Relaxed structures: amorphous Si53Na26Zr12Ti9 oxide

A learned potential made each cell by melting and quenching, and DFT then relaxed it at 0 K.

A cell of the glass, with its volume free (Na10O61Si20Ti3Zr5), relaxed in r2SCAN+rVV10:
99
Lattice="11.3118 0 0 0 11.3118 0 0 0 11.3118" pbc="T T T"
O 9.997 10.237 0.152
Na 7.662 10.399 0.42
Si 0.191 4.199 0.632
O 1.842 4.306 0.639
Ti 9.465 6.619 0.631
O 4.173 0.184 0.737
Ti 4.966 1.687 0.746
O 11.099 5.745 0.738
Na 5.385 7.905 0.759
O 3.277 8.768 0.931
O 8.625 5.185 1.433
O 11.195 3.112 1.848
O 0.463 0.447 1.899
O 4.12 4.206 1.875
O 9.145 7.943 1.915
Ti 10.799 10.187 1.852
O 2.344 2.251 2.114
Si 2.538 3.884 2.053
Si 2.412 8.564 2.255
O 6.92 9.456 2.277
O 6.826 6.808 2.404
O 0.854 8.989 2.359
Si 0.765 1.88 2.507
O 6.631 4.093 2.525
Si 7.591 5.366 2.634
O 5.142 2.037 2.663
O 2.508 7.017 2.731
Si 7.736 8.195 2.733
Na 3.494 0.339 2.927
Si 5.183 3.637 3.024
O 9.732 10.431 3.151
O 1.873 4.492 3.37
O 3.221 9.47 3.424
Na 7.653 10.957 3.82
O 0.763 1.793 4.119
O 8.16 5.43 4.174
Zr 1.54 6.251 4.276
O 4.844 4.343 4.447
O 8.007 8.061 4.381
Na 0.143 9.654 4.565
O 10.996 6.71 4.708
O 4.518 7.612 4.936
Si 3.312 8.739 4.882
O 3.217 1.01 5.085
Si 8.032 6.654 5.239
O 1.881 8.111 5.189
Si 1.601 1.193 5.407
O 6.147 10.445 5.399
Zr 4.742 5.681 5.97
O 6.606 6.666 6.037
O 0.954 11.182 5.964
O 2.549 5.649 6.121
O 3.789 9.714 6.079
Zr 4.776 0.37 6.218
Si 10.578 7.382 6.154
O 6.111 1.929 6.281
O 10.338 8.922 6.321
O 9.14 6.596 6.427
O 1.555 2.414 6.49
Zr 5.743 8.773 6.46
Na 10.299 11.101 7.026
O 0.447 6.99 7.264
O 5.352 4.353 7.36
Si 1.575 5.849 7.472
O 4.598 7.23 7.532
Na 1.337 9.464 7.513
Si 5.693 2.794 7.576
O 0.682 4.539 7.682
Si 0.968 2.972 7.852
O 5.225 10.505 7.864
O 4.301 1.958 7.961
O 7.002 8.824 8.186
O 10.875 2.273 8.287
O 2.56 6.107 8.725
Na 9.387 8.475 8.659
O 6.694 2.579 8.838
O 10.854 10.145 8.91
O 2.079 2.848 9.041
Si 3.799 7.214 8.979
Si 6.283 10.054 9.022
Na 6.846 6.587 9.184
O 3.084 8.652 9.152
Si 3.341 1.869 9.321
O 7.371 11.282 9.259
O 2.982 0.339 9.451
Si 7.378 1.505 9.844
Si 10.482 2.181 9.881
O 8.898 1.961 10.026
O 4.733 6.663 10.139
O 8.774 7.011 10.417
O 5.542 9.694 10.388
Si 11.192 10.641 10.368
O 11.306 0.973 10.498
O 4.134 2.533 10.59
O 10.902 3.581 10.576
Na 3.527 4.799 10.554
Zr 3.251 10.016 10.635
O 1.272 10.075 10.984
O 6.643 1.435 11.296

A cell of the glass, with its volume free (Na10O61Si20Ti4Zr4), relaxed in r2SCAN+rVV10:
99
Lattice="11.0669 0 0 0 11.0669 0 0 0 11.0669" pbc="T T T"
O 3.388 3.249 0.03
Na 3.728 0.842 0.116
O 9.776 1.987 0.108
Na 10.009 5.556 0.1
O 8.817 9.32 0.069
O 0.851 3.825 0.361
Si 1.834 9.458 0.351
O 2.006 7.905 0.738
O 5.735 4.853 0.949
Si 2.334 3.813 1.09
O 5.571 2.086 1.153
Ti 6.264 6.435 1.346
O 2.536 5.366 1.471
O 8.158 6.42 1.478
Si 9.579 1.623 1.638
Si 8.754 9.781 1.63
O 2.336 10.458 1.578
O 9.626 0.029 1.939
O 7.185 10.008 1.938
O 10.764 6.535 1.961
O 8.126 2.166 2.135
O 2.158 2.796 2.342
Si 6.527 2.15 2.422
Zr 1.63 6.9 2.444
Si 9.299 6.995 2.494
O 4.724 9.911 2.522
O 9.313 8.614 2.589
O 10.607 2.355 2.699
O 5.224 7.112 2.73
Si 3.147 9.948 2.937
Si 6.157 10.326 3.151
O 2.461 8.55 3.323
O 6.201 0.888 3.447
Si 0.946 2.745 3.435
O 6.467 3.456 3.42
Na 8.826 3.944 3.49
O 8.954 6.339 3.911
O 0.742 4.292 3.981
O 3.024 6.08 3.973
Si 4.561 6.757 4.176
O 3.136 10.852 4.276
O 0.572 6.843 4.586
O 6.65 9.796 4.599
O 1.415 1.852 4.66
O 4.186 3.048 4.683
Si 5.562 3.864 4.701
O 5.392 5.455 4.693
Ti 1.642 5.471 5.05
Zr 3.264 1.434 5.388
O 4.577 7.775 5.372
Ti 9.839 6.086 5.534
O 8.105 1.954 5.725
O 8.938 4.449 5.721
Na 2.685 8.92 5.701
Zr 7.169 0.216 5.955
O 6.346 3.743 6.127
Na 6.84 7.88 6.078
O 5.104 0.956 6.444
Si 7.93 3.396 6.446
O 2.617 4.699 6.54
O 8.892 10.464 6.528
O 9.138 7.175 6.607
O 0.343 5.571 6.712
Na 4.814 5.5 7.035
O 0.577 3.003 7.14
O 2.563 1.295 7.263
O 0.127 0.356 7.438
Si 1.272 4.44 7.422
Na 0.041 7.853 7.733
Si 1.085 1.586 7.805
O 2.06 8.719 7.831
Si 9.696 10.937 7.847
O 6.694 10.914 7.92
O 8.097 3.528 8.021
Si 5.192 0.502 8.056
O 4.291 10.221 8.231
O 6.516 7.107 8.254
Na 8.533 5.921 8.478
O 9.004 1.045 8.7
Si 3.256 9.097 8.778
O 9.829 9.608 8.779
O 1.518 4.571 9.021
O 5.034 1.654 9.191
O 4.052 7.693 9.176
Na 7.249 9.169 9.313
O 1.032 1.973 9.411
O 4.995 5.227 9.433
Si 5.443 6.815 9.396
O 10.152 3.97 9.532
Ti 8.787 2.633 9.593
Si 0.582 3.47 9.889
O 10.274 7.361 9.918
Si 10.141 8.906 10.225
O 2.834 9.837 10.208
Na 2.664 6.194 10.294
O 7.368 3.185 10.482
Zr 5.374 3.401 10.508
O 5.996 7.346 10.853
O 0.298 9.695 10.978

A cell of the glass, with its volume free (Na10O63Si21Ti3Zr5), relaxed in r2SCAN+rVV10:
102
Lattice="11.1371 0 0 0 11.1371 0 0 0 11.1371" pbc="T T T"
O 6.955 10.503 0.023
Si 1.435 0.138 0.364
Si 4.195 0.825 0.406
Ti 9.595 0.989 0.42
O 0.277 1.311 0.595
Si 7.547 3.366 0.681
O 2.684 1.187 0.776
Si 6.701 7.75 0.793
O 8.749 4.403 0.915
O 2.221 7.477 0.924
O 8.277 8.165 0.859
O 10.81 8.57 0.934
Si 5.65 10.224 0.9
O 8.061 1.9 1.14
O 6.505 6.257 1.295
Ti 10.333 5.166 1.353
O 1.036 4.814 1.472
O 6.215 3.707 1.561
O 4.026 5.364 1.609
Si 1.216 8.571 1.551
O 1.588 10.161 1.582
O 5.26 0.515 1.68
O 5.868 8.851 1.707
Si 9.55 8.138 1.884
O 9.614 0.03 1.972
Si 5.564 5.15 2.036
Na 1.523 2.666 2.268
O 9.764 6.604 2.29
Zr 2.315 6.007 2.537
O 1.09 7.92 3.029
Na 6.716 1.625 3.071
O 10.21 4.255 3.133
O 9.373 9.003 3.237
Si 9.696 10.591 3.46
O 5.856 5.248 3.601
O 3.013 4.119 3.914
O 2.785 1.425 4
Na 8.067 4.828 4.104
O 0.002 10.884 4.14
O 3.275 6.807 4.194
O 8.499 0.126 4.336
O 0.955 5.727 4.335
Si 10.959 4.596 4.524
O 2.498 9.53 4.655
Ti 1.756 11.1 4.657
Si 3.305 2.78 4.779
O 4.912 3.006 5.112
Zr 4.479 5.482 5.144
Zr 1.537 7.714 5.071
O 8.316 2.701 5.279
O 0.175 3.198 5.258
Si 8.322 1.076 5.652
O 9.934 5.21 5.747
O 5.505 7.232 5.725
O 10.784 7.765 5.796
O 8.199 7.066 6.02
O 6.793 0.94 6.181
O 2.657 2.715 6.261
O 6.475 5.004 6.32
Na 4.319 9.126 6.264
Si 9.738 6.737 6.42
O 1.853 0.211 6.455
Zr 6.383 2.895 6.578
Si 6.73 6.617 6.552
O 9.537 0.935 6.715
O 3.399 5.416 6.839
Zr 10.161 2.943 6.904
O 2.367 7.787 6.906
Si 2.068 1.611 7.275
O 0.615 1.99 7.845
O 8.139 3.103 7.844
Si 2.747 6.507 7.883
O 9.917 6.7 8.061
O 6.673 6.972 8.136
O 5.234 2.998 8.175
O 5.158 9.294 8.287
O 10.59 4.208 8.419
Na 10.961 11.039 8.419
O 3.136 1.4 8.473
O 1.297 6.035 8.565
Si 6.277 8.395 8.877
O 7.721 9.279 8.934
Si 10.899 5.678 8.955
O 7.409 0.92 9.107
O 3.703 6.864 9.088
Si 4.031 2.576 9.207
Na 5.273 5.247 9.157
Si 8.06 2.418 9.302
Na 3.214 9.156 9.453
O 3.143 3.766 9.729
Si 7.808 10.65 9.793
Na 0.865 2.96 9.903
O 9.488 2.216 10.039
Na 9.663 8.181 10.003
O 1.386 10.604 10.085
O 7.139 3.394 10.241
O 9.358 10.725 10.311
O 6.143 7.869 10.435
O 4.799 1.813 10.464
O 10.612 5.856 10.55
Na 2.607 5.711 10.662
O 4.307 10.357 11.095

A cell of the glass, with its volume free (Na10O61Si20Ti4Zr4), relaxed in r2SCAN+rVV10:
99
Lattice="11.0779 0 0 0 11.0779 0 0 0 11.0779" pbc="T T T"
O 3.581 6.351 0.005
O 2.454 9.841 0.306
Zr 0.506 3.369 0.418
O 7.472 6.214 0.532
O 10.96 1.344 0.773
O 3.245 1.287 0.948
O 4.739 3.446 1.211
O 1.472 7.516 1.155
Si 10.939 7.706 1.313
Na 6.457 10.692 1.509
O 9.98 3.87 1.582
O 2.045 3.441 1.716
Si 3.413 2.629 1.777
O 8.124 8.159 1.938
O 10.505 6.425 2.134
Si 7.411 6.709 2.114
O 10.586 9.072 2.076
Na 3.002 8.646 2.443
O 8.469 10.733 2.428
Na 9.31 1.649 2.459
Si 9.833 5.069 2.64
Si 9.042 9.308 2.658
O 5.984 6.781 2.754
O 8.295 5.527 2.931
O 4.399 10.475 2.86
Na 5.472 4.697 3.168
O 3.739 2.128 3.294
O 6.163 1.231 3.54
Si 4.603 0.728 3.682
O 10.771 4.623 3.924
Na 5.388 8.428 4.106
O 9.087 8.742 4.193
O 8.547 2.156 4.475
O 3.316 7.438 4.504
Si 7.038 1.902 4.779
O 0.056 7.055 4.944
O 6.23 3.354 4.987
Si 0.326 5.477 5.166
O 4.219 0.653 5.294
Na 3.18 2.904 5.39
O 1.93 5.248 5.435
Si 10.033 8.197 5.354
O 4.555 5.184 5.461
Si 3.29 6.295 5.594
Na 10.193 2.605 5.715
O 10.871 9.474 5.893
O 6.687 0.941 6.081
O 5.522 9.535 6.064
Si 5.846 4.41 6.164
Na 3.118 9.111 6.224
Si 5.362 0.009 6.33
O 10.532 4.819 6.402
O 9.052 7.457 6.415
O 7.101 5.309 6.624
O 0.216 1.237 7.086
O 3.351 6.92 7.092
Na 7.066 8.381 7.269
O 5.259 3.524 7.386
Zr 8.999 5.723 7.396
Ti 10.85 10.503 7.379
O 2.87 2.434 7.592
O 8.975 10.596 7.604
O 1.669 10.322 7.664
O 4.828 0.244 7.874
Ti 1.523 1.425 8.445
Si 3.981 3.344 8.371
Na 1.138 4.782 8.391
O 7.64 1.93 8.588
O 3.327 4.782 8.649
O 10.617 6.203 8.602
O 10.827 8.868 8.709
Ti 7.868 0.109 8.817
O 5.927 7.178 8.986
O 8.485 7.262 9.011
O 3.876 9.021 8.97
O 6.585 9.872 8.984
O 8.175 4.566 9.135
Zr 3.997 6.681 9.063
Si 4.992 10.213 9.075
Si 10.094 7.545 9.324
O 0.083 0.224 9.45
Zr 1.728 9.448 9.462
O 2.682 0.418 9.588
O 1.098 2.738 9.598
O 1.906 7.38 9.602
Si 8.095 3.02 9.694
O 4.518 2.668 9.769
Ti 7.088 6.126 9.895
O 9.609 2.555 10.142
O 5.603 4.972 10.124
O 8.761 0.129 10.427
Si 10.163 0.969 10.514
O 4.89 10.817 10.628
Si 5.448 3.519 10.802
O 6.987 2.944 10.917
O 1.046 5.235 10.917
O 10.298 7.691 10.913
Si 3.329 0.071 11.038
Si 1.995 6.528 11.038

A cell of the glass, with its volume free (Na10O61Si20Ti3Zr5), relaxed in r2SCAN+rVV10:
99
Lattice="11.1685 0 0 0 11.1685 0 0 0 11.1685" pbc="T T T"
O 10.505 7.33 0.03
O 2.154 0.786 0.597
Si 4.871 8.4 0.766
Ti 5.917 2.423 0.87
O 10.348 1.052 1.204
O 6.406 8.589 1.238
O 1.991 6.155 1.307
Si 9.817 6.497 1.34
O 8.225 6.715 1.293
O 7.797 3.159 1.401
Zr 1.083 8.191 1.394
O 10.311 4.96 1.454
Zr 4.096 5.579 1.506
O 5.149 3.828 1.621
O 0.48 10.06 1.72
Ti 0.911 0.709 1.905
O 3.825 8.042 1.99
O 5.84 1.045 2.154
O 1.016 2.753 2.171
Zr 0.995 4.664 2.329
Si 7.089 7.427 2.264
O 5.859 6.353 2.397
O 10.61 7.348 2.455
Na 9.667 2.762 2.59
Na 6.716 4.431 3.234
O 3.119 4.961 3.259
O 1.691 8.312 3.344
O 7.831 8.058 3.495
Si 3.253 8.289 3.53
Na 10.027 9.318 3.529
O 1.743 0.434 3.569
Si 5.613 1.277 3.733
O 3.978 9.649 3.948
O 4.077 1.827 3.988
O 6.718 2.34 4.224
O 0.255 4.934 4.171
O 3.754 7.153 4.55
Si 2.722 1.143 4.589
O 10.438 1.952 4.624
Si 3.635 5.536 4.709
O 5.793 11.159 4.783
Na 9.115 6.385 4.98
O 5.018 4.941 5.193
O 7.812 4.389 5.278
Si 4.483 10.331 5.306
O 9.326 10.587 5.306
Na 7.43 9.191 5.366
O 1.903 2.26 5.456
Si 9.586 0.911 5.678
Si 7.264 2.918 5.686
Si 0.799 5.13 5.663
O 3.312 0.174 5.783
Si 0.335 2.341 5.84
O 2.432 5.119 5.759
O 8.337 1.789 6.21
O 7.312 7.121 6.184
O 0.221 6.475 6.311
Na 3.909 3.289 6.516
O 0.221 3.818 6.506
O 4.829 9.28 6.468
Zr 6.512 5.555 6.674
O 10.841 1.191 6.825
O 6.134 3.061 6.793
O 2.297 8.294 6.912
O 4.558 6.743 7.296
Si 3.868 8.215 7.289
Ti 1.028 7.189 7.843
O 8.251 4.988 7.872
Na 10.51 10.564 8.348
Na 10.203 3.883 8.519
Na 6.02 1.894 8.614
O 4.196 3.971 8.668
O 2.322 6.356 8.744
O 10.996 8.408 8.744
O 10.948 5.945 8.924
O 3.955 8.653 8.881
O 6.273 5.974 9.038
Si 7.867 5.747 9.219
Zr 4.196 5.989 9.267
O 8.601 7.23 9.449
O 2.702 10.957 9.415
O 2.252 2.45 9.64
Si 10.241 7.211 9.567
O 0.269 0.811 9.913
Si 3.631 3.247 10.015
Si 3.188 9.53 10.044
Si 1.857 0.965 10.19
O 9.037 11.059 10.201
O 6.928 2.635 10.38
O 9.57 2.574 10.458
O 8.365 4.877 10.502
O 4.55 2.135 10.733
Si 10.011 0.992 10.773
O 2.031 8.731 10.8
Na 7.97 9.25 10.789
O 3.496 4.62 10.907
Si 8.234 3.34 11.013
O 4.649 6.998 11.1
O 4.435 9.714 11.114

A cell of the glass, with its volume free (Na10O63Si21Ti4Zr4), relaxed in r2SCAN+rVV10:
102
Lattice="11.4178 0 0 0 11.4178 0 0 0 11.4178" pbc="T T T"
O 9.912 3.604 0.114
Si 5.873 2.68 0.229
Na 2.785 7.161 0.25
O 1.407 9.158 0.282
Na 0.753 4.109 0.361
O 1.536 1.933 0.51
O 4.33 2.429 0.594
O 0.093 11.327 1.111
O 10.391 8.943 1.333
Si 8.933 9.684 1.396
Si 0.388 9.765 1.4
O 6.816 2.588 1.556
Na 8.518 4.408 1.772
O 7.752 8.674 1.788
Ti 0.747 1.412 2.161
O 9.033 10.883 2.439
O 6.303 0.06 2.545
O 0.752 3.242 2.607
Si 6.765 1.556 2.814
O 1.001 9.586 2.92
O 2.135 0.601 3.005
Na 3.06 4.838 3.04
O 3.24 7.117 2.993
O 7.005 6.648 3.111
Si 7.136 8.266 3.232
O 10.822 1.108 3.46
O 8.246 1.712 3.507
O 9.991 4.661 3.487
Si 9.353 0.505 3.596
O 5.7 8.893 3.634
O 5.692 4.426 3.706
Si 0.13 4.175 3.822
O 3.448 9.868 3.823
Si 1.994 10.578 3.81
O 5.618 1.924 3.937
O 1.125 5.379 4.091
Si 6.371 5.77 4.346
Na 1.026 7.542 4.28
Ti 4.048 7.903 4.272
Zr 5.186 11.023 4.31
O 8.217 8.756 4.362
Si 5.045 3.275 4.714
O 3.497 3.5 4.803
O 9.222 11.163 5.043
O 5.23 6.627 5.075
Na 2.227 1.81 5.223
O 11.208 3.34 5.215
O 7.618 5.301 5.229
O 1.384 10.912 5.243
Zr 9.368 4.416 5.448
Si 8.198 9.932 5.494
O 4.133 0.463 5.598
O 6.724 10.568 5.638
O 3.001 7.924 5.826
O 5.804 3.325 6.149
Na 2.344 5.115 6.063
Na 10.547 1.402 6.17
O 8.474 2.977 6.617
O 10.121 5.771 6.642
O 8.821 9.296 6.846
O 0.02 9.641 7.132
Si 6.964 3.042 7.21
O 1.178 1.449 7.344
Zr 1.627 10.84 7.297
Na 5.372 11.129 7.451
O 3.357 10.064 7.589
Zr 3.686 8.087 7.787
Si 10.114 9.135 7.838
O 6.634 1.604 7.926
O 7.939 6.667 7.88
O 5.69 8.204 7.876
O 2.971 6.252 8.136
Si 9.51 6.259 8.052
O 1.941 3.947 8.159
O 10.28 7.639 8.436
O 6.872 4.098 8.455
Si 1.444 2.465 8.588
Si 6.81 7.433 8.738
Si 2.827 4.986 9.136
O 9.679 5.077 9.145
O 9.691 10.063 9.13
O 4.338 4.306 9.193
O 7.234 10.986 9.235
Si 7.281 1.187 9.361
O 0.054 2.59 9.433
O 1.27 10.617 9.39
O 2.68 1.832 9.451
Si 5.842 4.724 9.546
O 8.74 1.824 9.585
O 6.036 6.323 9.649
O 7.585 8.451 9.756
O 3.061 8.591 9.782
Ti 9.824 3.379 9.864
Si 8.246 9.902 9.875
Na 10.872 0.355 10.324
Si 2.258 9.844 10.419
O 6.264 1.55 10.558
O 2.243 5.229 10.585
O 6.228 4.137 11.026
O 3.199 10.996 11.146
Ti 3.032 1.393 11.163
O 8.581 10.344 11.384
